Relaxed structures from a DFT study of an adatom of B on free-standing monolayer 2H-WSe2

They can include metastable forms and reference structures, such as a clean host or a free molecule. Learned potentials proposed many of the starting structures, and made any amorphous part.

A slab (BSe72W36, charge +2, net moment 1 μB), relaxed in r2SCAN+rVV10:
109
Lattice="19.7951 0 0 -9.8975 17.143 0 0 0 19" pbc="T T F"
Se 0.004 1.906 7.617
Se 3.301 1.906 7.608
Se 6.599 1.905 7.602
Se 9.897 1.906 7.608
Se 13.194 1.906 7.617
Se 16.497 1.915 7.618
Se -1.645 4.744 7.629
Se 14.843 4.744 7.629
Se 1.652 4.762 7.608
Se 4.95 4.762 7.598
Se 8.248 4.762 7.598
Se 11.546 4.762 7.608
Se -3.298 7.606 7.616
Se 0 7.616 7.608
Se 3.3 7.619 7.601
Se 6.599 7.618 7.597
Se 9.898 7.619 7.601
Se 13.198 7.616 7.607
Se -4.95 10.475 7.609
Se -1.647 10.475 7.609
Se 1.653 10.478 7.608
Se 4.95 10.475 7.607
Se 8.248 10.474 7.607
Se 11.545 10.478 7.607
Se -6.609 13.34 7.616
Se -3.298 13.335 7.609
Se 0.012 13.34 7.616
Se 3.317 13.339 7.628
Se 6.599 13.33 7.616
Se 9.881 13.339 7.629
Se -8.261 16.203 7.629
Se -4.951 16.192 7.608
Se -1.646 16.192 7.608
Se 1.664 16.203 7.629
Se 4.94 16.185 7.618
Se 8.258 16.186 7.618
W 16.496 0 9.221
W -0.011 0.032 9.302
W 3.304 0.008 9.28
W 6.599 0.003 9.272
W 9.894 0.007 9.28
W 13.209 0.032 9.301
W -1.627 2.831 9.301
W 14.825 2.831 9.301
W 1.657 2.861 9.283
W 4.952 2.861 9.269
W 8.246 2.861 9.269
W 11.541 2.861 9.283
W 0.01 5.714 9.28
W 3.305 5.715 9.269
W 6.599 5.714 9.265
W 9.893 5.715 9.269
W 13.189 5.714 9.28
W 16.497 5.7 9.288
W -1.647 8.568 9.276
W 1.653 8.57 9.272
W 4.952 8.567 9.269
W 8.246 8.567 9.268
W 11.545 8.57 9.271
W 14.845 8.568 9.276
W -3.298 11.429 9.274
W 0.005 11.429 9.276
W 3.304 11.421 9.279
W 6.599 11.421 9.282
W 9.894 11.421 9.279
W 13.193 11.429 9.276
W -4.951 14.289 9.276
W -1.646 14.289 9.276
W 1.663 14.293 9.288
W 4.983 14.279 9.301
W 8.215 14.28 9.301
W 11.536 14.293 9.288
Se 3.315 1.912 10.945
Se 6.599 1.909 10.937
Se 9.883 1.912 10.945
Se 1.664 4.772 10.945
Se 4.955 4.765 10.936
Se 8.244 4.765 10.936
Se 11.534 4.772 10.944
Se -3.299 7.618 10.944
Se 0.005 7.623 10.942
Se 3.303 7.617 10.937
Se 6.599 7.613 10.936
Se 9.895 7.617 10.936
Se 13.193 7.623 10.942
Se -4.948 10.476 10.94
Se -1.649 10.476 10.94
Se 1.649 10.471 10.942
Se 4.948 10.459 10.944
Se 8.25 10.459 10.944
Se 11.549 10.471 10.942
Se -6.598 13.334 10.945
Se -3.298 13.334 10.94
Se 0.002 13.334 10.944
Se -4.943 16.192 10.943
Se -1.654 16.192 10.943
Se 0.035 1.924 10.973
Se 13.163 1.924 10.973
Se -1.635 4.769 10.951
Se 14.833 4.769 10.951
Se 3.3 13.317 10.95
Se 6.599 13.294 10.972
Se 9.897 13.317 10.95
Se -8.234 16.199 10.951
Se 1.637 16.199 10.951
Se 16.496 1.978 11.069
Se 4.886 16.153 11.069
Se 8.312 16.153 11.069
B 16.496 0 11.403

A slab (BSe72W36, net moment 1 μB), relaxed in r2SCAN+rVV10:
109
Lattice="19.7951 0 0 -9.8975 17.143 0 0 0 19" pbc="T T F"
Se 16.566 2.085 7.542
Se 4.829 16.041 7.546
Se 6.589 1.902 7.734
Se 9.883 1.901 7.703
Se 13.186 1.911 7.67
Se -1.617 4.784 7.742
Se 4.946 4.762 7.747
Se 8.241 4.766 7.728
Se 11.543 4.777 7.703
Se 14.841 4.797 7.699
Se -3.291 7.629 7.735
Se 6.597 7.621 7.747
Se 9.895 7.629 7.734
Se 13.196 7.642 7.723
Se -4.952 10.486 7.742
Se -1.649 10.476 7.746
Se 11.54 10.492 7.748
Se -3.308 13.332 7.742
Se -0.004 13.322 7.736
Se 3.297 13.295 7.742
Se -4.966 16.189 7.748
Se -1.669 16.18 7.724
Se 1.617 16.178 7.699
Se 0.029 1.875 7.778
Se 3.297 1.903 7.761
Se 1.658 4.761 7.756
Se 0.009 7.623 7.753
Se 3.302 7.618 7.758
Se 1.651 10.467 7.753
Se 4.953 10.469 7.756
Se 8.249 10.479 7.761
Se -6.617 13.344 7.766
Se 6.639 13.323 7.778
Se 9.877 13.358 7.785
Se -8.28 16.197 7.786
Se 8.168 16.236 7.891
W 16.111 0.225 9.073
W 14.891 2.858 9.317
W 3.32 17.105 9.318
W 9.883 -0.001 9.375
W -1.622 2.865 9.394
W 1.659 2.867 9.431
W 4.955 2.858 9.413
W 8.251 2.855 9.386
W 11.541 2.861 9.352
W -3.3 5.715 9.388
W 0.014 5.722 9.421
W 3.304 5.713 9.421
W 6.6 5.713 9.406
W 9.901 5.713 9.386
W 13.19 5.728 9.374
W -4.947 8.574 9.399
W -1.648 8.573 9.412
W 1.652 8.571 9.423
W 4.953 8.567 9.421
W 8.251 8.565 9.413
W 11.548 8.575 9.4
W -6.599 11.428 9.416
W -3.3 11.43 9.409
W 0 11.427 9.412
W 3.299 11.413 9.421
W 6.595 11.414 9.431
W 9.9 11.43 9.428
W -4.948 14.287 9.416
W -1.651 14.284 9.399
W 1.65 14.286 9.388
W 4.956 14.257 9.395
W 11.538 14.291 9.448
W -6.599 17.14 9.428
W -3.301 17.141 9.4
W 0.02 0.01 9.49
W 8.25 14.262 9.49
Se 9.914 1.905 11.036
Se 13.212 1.897 10.973
Se 11.555 4.749 11.036
Se 14.837 4.737 11.023
Se 1.667 16.211 11.024
B 6.841 17.006 10.983
Se 0.01 1.928 11.101
Se 3.315 1.91 11.089
Se 6.614 1.903 11.065
Se 16.523 1.936 11.137
Se -1.654 4.769 11.065
Se 1.658 4.772 11.095
Se 4.961 4.76 11.079
Se 8.26 4.755 11.056
Se -3.304 7.61 11.064
Se -0.003 7.625 11.086
Se 3.303 7.617 11.087
Se 6.606 7.609 11.079
Se 9.907 7.606 11.064
Se 13.199 7.613 11.058
Se -4.946 10.471 11.073
Se -1.652 10.478 11.076
Se 1.644 10.476 11.086
Se 4.944 10.463 11.095
Se 8.252 10.459 11.089
Se 11.554 10.464 11.079
Se -6.587 13.327 11.088
Se -3.292 13.334 11.073
Se 0.006 13.343 11.064
Se 3.291 13.334 11.066
Se 6.584 13.312 11.101
Se 9.919 13.296 11.124
Se -8.205 16.191 11.124
Se -4.934 16.191 11.08
Se -1.643 16.192 11.058
Se 4.938 16.153 11.135
Se 8.462 16.066 11.458

A slab (BSe72W36, net moment 1 μB), relaxed in r2SCAN+rVV10:
109
Lattice="19.7951 0 0 -9.8975 17.143 0 0 0 19" pbc="T T F"
Se 16.494 2.051 7.611
Se 4.893 16.148 7.699
Se 8.308 16.146 7.693
Se 0.022 1.889 7.757
Se 3.307 1.9 7.776
Se 6.599 1.901 7.781
Se 9.892 1.901 7.777
Se 13.176 1.889 7.759
Se -1.631 4.777 7.758
Se 1.658 4.766 7.771
Se 4.952 4.763 7.779
Se 8.246 4.762 7.78
Se 11.541 4.765 7.772
Se 14.829 4.777 7.76
Se -3.299 7.624 7.775
Se 0.006 7.629 7.778
Se 3.303 7.624 7.785
Se 6.599 7.623 7.786
Se 9.896 7.623 7.785
Se 13.193 7.628 7.779
Se -4.95 10.48 7.787
Se -1.647 10.48 7.787
Se 1.654 10.481 7.79
Se 4.951 10.48 7.793
Se 8.247 10.48 7.792
Se 11.545 10.48 7.791
Se -6.605 13.336 7.792
Se -3.298 13.334 7.789
Se 0.008 13.336 7.793
Se 3.313 13.334 7.802
Se 6.598 13.337 7.811
Se 9.885 13.334 7.801
Se -8.253 16.19 7.791
Se -4.949 16.187 7.785
Se -1.647 16.187 7.786
Se 1.657 16.191 7.792
W 16.502 0.073 9.093
W 3.3 0.001 9.448
W 6.599 -0.002 9.449
W 9.899 0.001 9.449
W -1.628 2.837 9.386
W 14.825 2.837 9.388
W 1.655 2.857 9.434
W 4.95 2.857 9.444
W 8.248 2.857 9.445
W 11.543 2.858 9.436
W 0.008 5.718 9.435
W 3.302 5.714 9.444
W 6.599 5.714 9.447
W 9.896 5.714 9.444
W 13.19 5.718 9.437
W 16.497 5.706 9.425
W -4.948 8.57 9.446
W -1.649 8.57 9.445
W 3.327 17.138 9.449
W 9.87 17.137 9.447
W 1.651 8.572 9.451
W 4.95 8.572 9.454
W 8.248 8.572 9.454
W 11.547 8.572 9.451
W -6.599 11.429 9.455
W -3.298 11.428 9.452
W 0.002 11.429 9.455
W 3.302 11.426 9.46
W 6.6 11.423 9.463
W 9.896 11.425 9.46
W -4.95 14.285 9.453
W -1.647 14.286 9.454
W 1.659 14.288 9.459
W 4.956 14.303 9.47
W 8.243 14.304 9.468
W 11.54 14.288 9.459
Se 0 1.91 11.091
Se 3.298 1.909 11.108
Se 6.599 1.905 11.111
Se 9.9 1.909 11.109
Se 13.198 1.91 11.093
Se 16.496 1.876 11.082
Se -1.648 4.735 11.074
Se 14.847 4.736 11.075
Se 1.65 4.76 11.103
Se 4.949 4.761 11.11
Se 8.249 4.761 11.111
Se 11.548 4.76 11.105
Se -3.298 7.603 11.103
Se -0.002 7.614 11.11
Se 3.299 7.615 11.114
Se 6.599 7.615 11.117
Se 9.899 7.615 11.115
Se 13.2 7.614 11.111
Se -4.947 10.471 11.116
Se -1.65 10.471 11.116
Se 1.648 10.473 11.121
Se 4.949 10.471 11.126
Se 8.249 10.471 11.126
Se 11.55 10.473 11.121
Se -6.6 13.335 11.121
Se -3.298 13.333 11.118
Se 0.003 13.335 11.121
Se 3.301 13.328 11.124
Se 6.599 13.328 11.127
Se 9.897 13.328 11.123
Se -8.254 16.201 11.112
Se -4.95 16.192 11.115
Se -1.647 16.192 11.115
Se 1.656 16.201 11.113
B 6.598 16.966 11.181
Se 4.829 16.115 11.389
Se 8.367 16.114 11.388

A slab (BSe72W36, net moment 1 μB), relaxed in r2SCAN+rVV10:
109
Lattice="19.7951 0 0 -9.8975 17.143 0 0 0 19" pbc="T T F"
Se -0.005 1.969 7.616
Se -8.211 16.171 7.641
Se 8.196 16.167 7.626
Se 3.305 1.882 7.715
Se 6.597 1.899 7.707
Se 9.892 1.902 7.704
Se 13.186 1.906 7.697
Se 16.477 1.912 7.683
Se 1.658 4.749 7.704
Se -1.659 4.757 7.697
Se 4.948 4.756 7.706
Se 8.245 4.761 7.703
Se 11.542 4.765 7.699
Se 14.839 4.769 7.696
Se -3.3 7.621 7.704
Se 0.001 7.611 7.707
Se 3.3 7.617 7.705
Se 6.598 7.62 7.705
Se 9.897 7.623 7.704
Se 13.195 7.625 7.704
Se -4.949 10.482 7.711
Se -1.65 10.477 7.71
Se 1.651 10.475 7.708
Se 4.951 10.477 7.707
Se 8.253 10.482 7.708
Se 11.55 10.482 7.708
Se -6.615 13.347 7.734
Se -3.308 13.338 7.717
Se -0.001 13.333 7.71
Se 3.307 13.337 7.708
Se 6.614 13.335 7.708
Se 9.916 13.343 7.721
Se -4.968 16.196 7.733
Se -1.655 16.188 7.711
Se 1.648 16.19 7.705
Se 4.95 16.199 7.7
W 0 0.006 9.136
W 16.503 0.029 9.35
W 18.118 2.832 9.342
W 6.601 0.003 9.38
W 9.897 -0.001 9.371
W 13.197 0.004 9.366
W 1.661 2.827 9.355
W 4.954 2.852 9.375
W 8.246 2.857 9.37
W 11.542 2.86 9.365
W 14.834 2.863 9.359
W 0 5.697 9.365
W 3.302 5.711 9.369
W 6.598 5.713 9.369
W 9.895 5.716 9.367
W 13.192 5.717 9.365
W 16.491 5.712 9.365
W -4.948 8.572 9.371
W -1.649 8.567 9.371
W 1.65 8.567 9.37
W 4.949 8.571 9.371
W 8.249 8.573 9.37
W 11.546 8.574 9.371
W -3.299 11.429 9.378
W 0.002 11.427 9.373
W 3.303 11.43 9.372
W 6.602 11.429 9.372
W 9.904 11.428 9.377
W 13.196 11.425 9.38
W -8.256 14.332 9.402
W -4.953 14.288 9.39
W -1.651 14.285 9.378
W 1.653 14.287 9.372
W 4.963 14.294 9.369
W 8.272 14.297 9.364
W -6.64 17.128 9.402
Se 3.305 1.908 11.046
Se 6.602 1.907 11.043
Se 9.897 1.906 11.034
Se 13.191 1.91 11.03
Se 16.475 1.916 11.028
Se -1.654 4.74 11.019
Se 1.651 4.743 11.022
Se 4.95 4.761 11.036
Se 8.248 4.763 11.034
Se 11.544 4.764 11.031
Se 14.839 4.764 11.029
Se -3.299 7.613 11.034
Se 0 7.605 11.032
Se 3.299 7.616 11.036
Se 6.599 7.619 11.034
Se 9.897 7.619 11.034
Se 13.195 7.619 11.033
Se -4.946 10.473 11.042
Se -1.646 10.471 11.038
Se 1.653 10.473 11.036
Se 4.951 10.477 11.037
Se 8.249 10.476 11.038
Se 11.547 10.472 11.044
Se -6.602 13.327 11.047
Se -3.297 13.332 11.047
Se 0.005 13.332 11.038
Se 3.31 13.339 11.034
Se 6.612 13.34 11.028
Se 9.897 13.328 11.049
Se -4.945 16.196 11.048
Se -1.646 16.19 11.042
Se 1.654 16.192 11.034
Se 4.962 16.203 11.025
Se 0.001 1.921 11.126
Se 8.211 16.169 11.173
B -9.794 17.058 11.25
Se -8.092 16.1 11.384

A slab (BSe72W36, net moment 1 μB), relaxed in r2SCAN+rVV10:
109
Lattice="19.7951 0 0 -9.8975 17.143 0 0 0 19" pbc="T T F"
Se 0.001 1.944 7.637
Se -8.198 16.156 7.615
Se 8.2 16.156 7.617
Se 3.281 1.919 7.713
Se 6.592 1.906 7.701
Se 9.898 1.904 7.7
Se 13.204 1.906 7.702
Se 16.515 1.918 7.715
Se -1.644 4.74 7.73
Se 1.645 4.741 7.729
Se 4.943 4.761 7.703
Se 8.246 4.759 7.698
Se 11.55 4.759 7.698
Se 14.853 4.761 7.703
Se -3.293 7.615 7.705
Se 0.001 7.608 7.712
Se 3.294 7.615 7.706
Se 6.594 7.614 7.698
Se 9.898 7.612 7.694
Se 13.202 7.614 7.698
Se -4.947 10.474 7.699
Se -1.649 10.475 7.705
Se 1.65 10.475 7.705
Se 4.948 10.474 7.699
Se 8.245 10.465 7.69
Se 11.551 10.465 7.69
Se -6.606 13.328 7.692
Se -3.305 13.338 7.702
Se 0.001 13.335 7.702
Se 3.306 13.338 7.702
Se 6.607 13.329 7.693
Se 9.897 13.313 7.677
Se -4.956 16.204 7.7
Se -1.651 16.192 7.701
Se 1.652 16.192 7.701
Se 4.958 16.203 7.701
W -9.896 17.138 9.133
W 8.28 14.276 9.34
W 11.515 14.275 9.339
W 3.279 0.021 9.354
W 6.597 0.003 9.365
W 9.898 0 9.366
W 13.199 0.003 9.366
W 16.518 0.019 9.356
W -1.612 2.826 9.399
W 1.614 2.827 9.399
W 4.947 2.863 9.371
W 8.247 2.856 9.364
W 11.549 2.856 9.364
W 14.849 2.863 9.371
W 0 5.709 9.386
W 3.303 5.715 9.375
W 6.597 5.711 9.365
W 9.898 5.711 9.361
W 13.199 5.711 9.365
W 16.493 5.715 9.375
W -4.947 8.571 9.366
W -1.648 8.571 9.372
W 1.649 8.571 9.372
W 4.948 8.571 9.366
W 8.248 8.565 9.359
W 11.548 8.565 9.359
W -3.302 11.431 9.365
W 0 11.431 9.368
W 3.303 11.431 9.366
W 6.603 11.425 9.36
W 9.898 11.414 9.353
W 13.193 11.425 9.359
W -4.963 14.293 9.361
W -1.652 14.288 9.365
W 1.653 14.288 9.366
W 4.964 14.293 9.362
Se 3.305 1.908 11.043
Se 6.599 1.906 11.031
Se 9.898 1.905 11.029
Se 13.198 1.906 11.032
Se 16.492 1.907 11.043
Se -1.656 4.762 11.043
Se 1.657 4.762 11.043
Se 4.953 4.763 11.038
Se 8.249 4.761 11.028
Se 11.547 4.761 11.028
Se 14.843 4.763 11.038
Se -3.3 7.623 11.037
Se 0 7.622 11.042
Se 3.301 7.623 11.037
Se 6.6 7.617 11.028
Se 9.898 7.615 11.025
Se 13.196 7.617 11.028
Se -4.953 10.479 11.028
Se -1.652 10.481 11.032
Se 1.652 10.481 11.032
Se 4.954 10.479 11.028
Se 8.25 10.468 11.023
Se 11.546 10.468 11.023
Se -6.618 13.339 11.016
Se -3.31 13.34 11.027
Se 0 13.337 11.03
Se 3.311 13.34 11.027
Se 6.618 13.339 11.017
Se 9.898 13.309 11.021
Se -4.963 16.2 11.019
Se -1.652 16.191 11.031
Se 1.652 16.191 11.031
Se 4.963 16.199 11.021
Se -8.225 16.178 11.138
Se 8.222 16.175 11.148
B -0.004 0.136 11.249
Se 0.001 2.088 11.385

A slab (BSe72W36, charge +1), relaxed in r2SCAN+rVV10:
109
Lattice="19.7951 0 0 -9.8975 17.143 0 0 0 19" pbc="T T F"
Se 0.002 1.905 7.649
Se 3.3 1.906 7.64
Se 6.599 1.904 7.636
Se 9.898 1.905 7.64
Se 13.196 1.906 7.648
Se 16.497 1.914 7.632
Se 1.651 4.762 7.64
Se 4.95 4.762 7.633
Se 8.248 4.762 7.633
Se 11.547 4.762 7.64
Se -3.298 7.605 7.65
Se 0 7.615 7.643
Se 3.299 7.62 7.636
Se 6.599 7.619 7.633
Se 9.899 7.62 7.636
Se 13.199 7.615 7.642
Se -4.949 10.476 7.644
Se -1.647 10.475 7.644
Se 1.653 10.479 7.643
Se 4.95 10.476 7.64
Se 8.248 10.476 7.64
Se 11.545 10.479 7.642
Se -6.61 13.341 7.649
Se -3.298 13.335 7.644
Se 0.013 13.341 7.65
Se 6.599 13.332 7.648
Se -4.952 16.192 7.643
Se -1.645 16.192 7.643
Se 4.942 16.186 7.632
Se 8.256 16.186 7.632
Se -1.646 4.74 7.658
Se 14.845 4.74 7.658
Se 3.32 13.343 7.658
Se 9.878 13.343 7.658
Se -8.265 16.204 7.659
Se 1.668 16.204 7.658
W 16.497 0 9.236
W -0.017 0.032 9.325
W 3.3 0.007 9.311
W 6.599 0.002 9.306
W 9.898 0.007 9.311
W 13.215 0.032 9.324
W -1.63 2.826 9.325
W 14.828 2.826 9.324
W 1.657 2.861 9.312
W 4.952 2.86 9.302
W 8.247 2.86 9.302
W 11.541 2.861 9.312
W 0.007 5.711 9.311
W 3.303 5.715 9.302
W 6.599 5.714 9.299
W 9.895 5.715 9.302
W 13.191 5.711 9.311
W 16.497 5.697 9.319
W -1.648 8.567 9.309
W 1.652 8.571 9.306
W 4.951 8.568 9.302
W 8.247 8.568 9.302
W 11.546 8.571 9.305
W 14.846 8.567 9.309
W -3.298 11.429 9.308
W 0.005 11.43 9.309
W 3.306 11.425 9.311
W 6.599 11.421 9.312
W 9.892 11.425 9.311
W 13.193 11.43 9.309
W -4.951 14.289 9.309
W -1.646 14.289 9.309
W 1.665 14.295 9.319
W 4.986 14.285 9.324
W 8.212 14.285 9.324
W 11.533 14.294 9.319
Se 0.029 1.921 11.002
Se 3.311 1.911 10.975
Se 6.599 1.908 10.969
Se 9.888 1.911 10.975
Se 13.169 1.921 11.001
Se -1.639 4.757 10.978
Se 1.661 4.768 10.975
Se 4.953 4.764 10.968
Se 8.245 4.764 10.968
Se 11.537 4.768 10.975
Se 14.837 4.757 10.978
Se -3.298 7.614 10.976
Se 0.003 7.619 10.974
Se 3.302 7.618 10.969
Se 6.599 7.615 10.968
Se 9.896 7.618 10.969
Se 13.195 7.619 10.974
Se -4.949 10.476 10.973
Se -1.648 10.476 10.973
Se 1.652 10.474 10.974
Se 4.95 10.464 10.975
Se 8.249 10.464 10.975
Se 11.547 10.474 10.974
Se -6.602 13.336 10.976
Se -3.298 13.335 10.973
Se 0.005 13.336 10.976
Se 3.309 13.328 10.978
Se 6.599 13.3 11.001
Se 9.889 13.327 10.978
Se -8.247 16.201 10.978
Se -4.947 16.193 10.974
Se -1.65 16.193 10.974
Se 1.65 16.202 10.978
Se 16.497 1.979 11.142
Se 4.887 16.154 11.141
Se 8.312 16.154 11.142
B 16.497 0.001 11.368

A slab (BSe72W36, charge +1), relaxed in r2SCAN+rVV10:
109
Lattice="19.7951 0 0 -9.8975 17.143 0 0 0 19" pbc="T T F"
Se 6.563 1.918 7.439
Se 9.861 1.917 7.399
Se 13.168 1.922 7.378
Se 16.51 2.006 7.361
Se 8.215 4.781 7.429
Se 11.518 4.788 7.399
Se 14.832 4.803 7.399
Se -3.297 7.63 7.431
Se 9.869 7.643 7.44
Se 13.181 7.641 7.417
Se -4.956 10.485 7.435
Se -1.648 10.475 7.441
Se -3.31 13.335 7.435
Se -0.008 13.326 7.431
Se 4.868 16.128 7.361
Se -1.676 16.193 7.417
Se 1.607 16.183 7.399
Se 3.262 1.911 7.493
Se 1.636 4.743 7.498
Se -1.635 4.772 7.46
Se 4.923 4.769 7.468
Se 0.005 7.616 7.467
Se 3.294 7.622 7.48
Se 6.579 7.638 7.468
Se 1.655 10.473 7.467
Se 4.958 10.498 7.498
Se 8.224 10.505 7.493
Se 11.532 10.494 7.455
Se -6.615 13.343 7.468
Se 3.298 13.316 7.461
Se -4.972 16.195 7.455
Se 8.276 16.174 7.54
Se -0.006 1.826 7.584
Se 6.663 13.378 7.585
Se 9.87 13.371 7.569
Se -8.294 16.196 7.569
W 13.157 0.008 9.044
W 16.344 0.088 8.968
W 14.819 2.888 9.044
W 6.594 0.007 9.1
W 9.875 0.011 9.069
W 4.935 2.864 9.134
W 8.231 2.868 9.086
W 11.521 2.872 9.051
W 18.116 2.877 9.136
W -0.011 5.721 9.145
W 3.288 5.718 9.148
W 6.584 5.722 9.121
W 9.879 5.723 9.086
W 13.176 5.728 9.069
W 16.48 5.725 9.093
W -1.657 8.576 9.112
W 1.642 8.576 9.139
W 4.94 8.58 9.148
W 8.235 8.58 9.134
W 11.539 8.572 9.1
W 14.838 8.573 9.091
W -6.594 11.426 9.119
W -3.3 11.429 9.101
W -0.007 11.433 9.113
W 3.288 11.435 9.146
W -4.944 14.283 9.119
W -1.655 14.292 9.091
W 1.632 14.295 9.094
W 4.917 14.301 9.136
W 3.325 0.01 9.158
W 1.641 2.857 9.191
W 6.594 11.436 9.191
W 9.902 11.401 9.158
W -8.212 14.265 9.194
W 8.292 14.342 9.324
W 9.871 17.076 9.324
B 7.726 16.492 10.315
Se 9.892 1.916 10.734
Se 13.167 1.922 10.705
Se 16.425 1.927 10.734
Se 11.534 4.761 10.734
Se 14.813 4.767 10.736
Se 1.629 16.217 10.736
Se 4.894 16.241 10.734
Se 3.316 1.913 10.833
Se 6.608 1.91 10.771
Se -1.689 4.785 10.792
Se 1.637 4.784 10.827
Se 4.95 4.768 10.801
Se 8.247 4.762 10.764
Se -3.318 7.622 10.765
Se -0.02 7.634 10.799
Se 3.288 7.626 10.811
Se 6.593 7.615 10.801
Se 9.898 7.608 10.771
Se 13.191 7.61 10.753
Se 11.576 10.44 10.793
Se -4.939 10.464 10.769
Se -1.659 10.482 10.775
Se 1.627 10.486 10.799
Se 4.923 10.476 10.827
Se 8.249 10.457 10.833
Se -6.541 13.301 10.817
Se -3.283 13.331 10.769
Se -0.012 13.348 10.765
Se 3.259 13.356 10.792
Se -4.903 16.184 10.793
Se -1.645 16.201 10.753
Se -0.041 1.941 10.858
Se 9.995 13.222 10.863
Se 6.546 13.351 10.859
Se -8.103 16.162 10.863
Se 8.779 15.884 11.639

A slab (BSe72W36, charge +1, net moment 2 μB), relaxed in r2SCAN+rVV10:
109
Lattice="19.7951 0 0 -9.8975 17.143 0 0 0 19" pbc="T T F"
Se 4.918 16.163 7.64
Se 8.281 16.162 7.638
Se -0.013 1.918 7.698
Se 3.294 1.908 7.684
Se 6.599 1.905 7.679
Se 9.904 1.908 7.684
Se 13.211 1.918 7.698
Se 16.496 1.942 7.653
Se -1.652 4.743 7.717
Se 14.85 4.743 7.717
Se 1.645 4.763 7.686
Se 4.948 4.761 7.678
Se 8.251 4.761 7.678
Se 11.553 4.763 7.686
Se -3.298 7.607 7.697
Se -0.003 7.616 7.688
Se 3.296 7.615 7.68
Se 6.599 7.613 7.675
Se 9.902 7.615 7.68
Se 13.202 7.616 7.689
Se -4.948 10.474 7.687
Se -1.649 10.475 7.687
Se 1.65 10.474 7.682
Se 4.947 10.466 7.677
Se 8.251 10.466 7.677
Se 11.548 10.474 7.682
Se -6.605 13.338 7.686
Se -3.298 13.335 7.683
Se 0.009 13.338 7.686
Se 3.309 13.328 7.682
Se 6.599 13.313 7.671
Se 9.889 13.327 7.682
Se -8.255 16.202 7.688
Se -4.95 16.192 7.681
Se -1.647 16.192 7.681
Se 1.659 16.203 7.688
W 16.499 0.009 9.175
W 3.301 0.004 9.349
W 6.599 0.002 9.346
W 9.898 0.004 9.349
W 4.949 2.858 9.345
W 8.248 2.859 9.345
W 3.3 5.712 9.347
W 6.599 5.712 9.343
W 9.898 5.712 9.348
W 1.651 8.57 9.349
W 4.95 8.564 9.343
W 8.248 8.564 9.344
W 11.548 8.57 9.349
W -3.298 11.431 9.35
W 0.005 11.43 9.349
W 3.303 11.423 9.347
W 6.599 11.414 9.345
W 9.895 11.422 9.347
W 13.194 11.43 9.349
W -4.95 14.289 9.347
W -1.646 14.289 9.347
W 1.665 14.293 9.349
W 4.977 14.269 9.34
W 8.222 14.27 9.34
W 11.534 14.293 9.349
W -0.012 0.02 9.352
W 13.21 0.023 9.353
W 14.868 2.831 9.391
W 18.124 2.831 9.391
W 1.649 2.865 9.357
W 11.549 2.865 9.357
W 0.007 5.717 9.36
W 13.191 5.717 9.361
W 16.497 5.709 9.374
W -4.948 8.571 9.356
W -1.649 8.571 9.356
Se 0.018 1.912 11.032
Se 3.306 1.907 11.015
Se 6.599 1.906 11.011
Se 9.892 1.907 11.015
Se 13.18 1.913 11.034
Se -1.635 4.773 11.033
Se 1.659 4.767 11.024
Se 4.952 4.761 11.011
Se 8.246 4.761 11.012
Se 11.539 4.768 11.024
Se 14.834 4.773 11.033
Se -3.298 7.625 11.028
Se 0.004 7.626 11.022
Se 3.302 7.617 11.012
Se 6.599 7.613 11.01
Se 9.896 7.617 11.013
Se 13.194 7.626 11.022
Se -4.949 10.482 11.016
Se -1.647 10.482 11.016
Se 1.652 10.476 11.014
Se 4.949 10.463 11.012
Se 8.249 10.463 11.012
Se 11.546 10.476 11.014
Se -6.604 13.338 11.011
Se -3.298 13.337 11.013
Se 0.008 13.338 11.011
Se 3.31 13.328 11.011
Se 6.6 13.301 11.017
Se 9.889 13.328 11.011
Se -8.246 16.197 11.011
Se -4.947 16.192 11.013
Se -1.651 16.192 11.013
Se 1.649 16.198 11.012
Se 4.919 16.175 11.093
Se 8.28 16.175 11.096
Se 16.496 2.081 11.322
B 16.497 0.119 11.362
